Relaxed point defects in TaW4 (I4/m)

Each is one defect in a periodic cell, named by the atoms that it adds and removes. Nearby atoms may have rearranged, and its site needn't be the most stable one. Unless it was free, the lattice is the bulk crystal's, which may come from another functional.

Cu in place of one Ta atom (CuTa11W48), relaxed in PBEsol:
60
Lattice="-7.1028 7.1028 0 7.1028 0 9.5166 14.2056 14.2056 19.0332" pbc="T T T"
Cu 0 0 0
W -0.72 2.145 1.572
W 1.397 2.826 3.165
W -1.404 4.273 3.176
Ta 3.551 3.551 4.758
W 0.713 4.954 4.766
W -2.149 6.39 4.766
W 4.277 1.397 6.351
W 2.826 5.706 6.351
Ta 0 7.103 6.383
Ta 3.551 3.551 7.933
W 4.951 6.388 7.929
W 2.145 7.822 7.945
W -0.72 9.247 7.945
W 5.695 4.269 9.517
W 2.804 5.716 9.517
Ta 7.103 7.103 9.517
W 4.269 8.51 9.517
W 1.387 9.907 9.517
W 7.818 4.951 11.104
W 4.951 6.388 11.104
W 2.145 7.822 11.088
W 6.388 9.254 11.104
Ta 3.551 10.654 11.1
Ta 7.103 7.103 12.708
W 4.273 8.507 12.693
W 8.507 9.933 12.693
W 5.706 11.38 12.682
W 2.83 12.802 12.693
W 9.252 7.816 14.283
W 6.39 9.252 14.283
Ta 10.654 10.654 14.275
W 7.816 12.056 14.267
W 4.954 13.493 14.267
Ta 7.103 14.206 15.842
W 11.376 8.507 15.857
W 8.5 9.929 15.868
W 5.699 11.376 15.857
W 9.933 12.802 15.857
W 7.818 12.054 17.445
W 9.254 14.921 17.445
W 6.388 16.357 17.445
Ta 10.654 10.654 17.45
W 12.061 13.486 17.461
W 12.819 11.402 19.033
W 9.937 12.798 19.033
W 11.402 15.592 19.033
W 8.51 17.04 19.033
W 14.925 12.061 20.605
W 12.061 13.486 20.605
W 9.254 14.921 20.621
Ta 10.654 17.757 20.616
Ta 14.206 14.206 22.166
W 11.38 15.603 22.199
W 9.929 19.911 22.199
W 16.355 14.919 23.784
W 13.493 16.355 23.784
W 15.61 17.035 25.373
W 12.809 18.483 25.384
W 14.925 19.164 26.978

Cu in place of one W atom (CuTa12W47), relaxed in PBEsol:
60
Lattice="-7.1028 7.1028 0 7.1028 0 9.5166 14.2056 14.2056 19.0332" pbc="T T T"
W -0.726 2.152 1.596
W 1.397 2.832 3.143
W -1.396 4.265 3.17
W 0.718 4.955 4.759
W -2.149 6.388 4.761
W 4.262 1.4 6.342
W 2.839 5.697 6.342
Ta 0.005 7.111 6.349
Ta 3.552 3.553 7.929
W 4.959 6.383 7.93
W 2.162 7.819 7.926
W -0.726 9.255 7.92
W 5.733 4.246 9.517
W 2.845 5.7 9.517
Ta 0.017 7.139 9.517
Ta 7.101 7.101 9.517
W 4.259 8.5 9.517
Cu 1.368 9.91 9.517
W 7.823 4.949 11.102
W 4.959 6.383 11.103
W 2.162 7.819 11.107
W 6.387 9.256 11.103
Ta 3.534 10.65 11.088
Ta 7.101 7.11 12.692
W 4.261 8.507 12.682
W 8.505 9.941 12.704
W 5.706 11.373 12.689
W 2.833 12.797 12.681
W 9.252 7.817 14.274
W 6.388 9.255 14.271
Ta 3.551 10.653 14.265
Ta 10.654 10.653 14.285
W 7.82 12.057 14.274
W 4.954 13.491 14.272
W 11.364 8.507 15.868
W 8.499 9.935 15.89
W 5.707 11.368 15.863
W 9.936 12.797 15.868
Ta 7.101 14.213 15.858
W 7.823 12.052 17.448
W 12.059 13.489 17.449
W 9.254 14.923 17.448
W 6.387 16.359 17.447
Ta 10.637 10.65 17.462
W 12.797 11.377 19.033
W 9.927 12.8 19.033
W 11.369 15.602 19.033
W 8.503 17.044 19.033
W 14.922 12.061 20.617
W 12.059 13.489 20.617
W 9.254 14.923 20.618
Ta 10.655 17.759 20.62
Ta 14.21 14.214 22.2
W 11.365 15.606 22.208
W 9.942 19.903 22.208
W 16.355 14.92 23.792
W 13.491 16.358 23.795
W 15.607 17.043 25.363
W 12.809 18.476 25.377
W 14.922 19.164 26.966
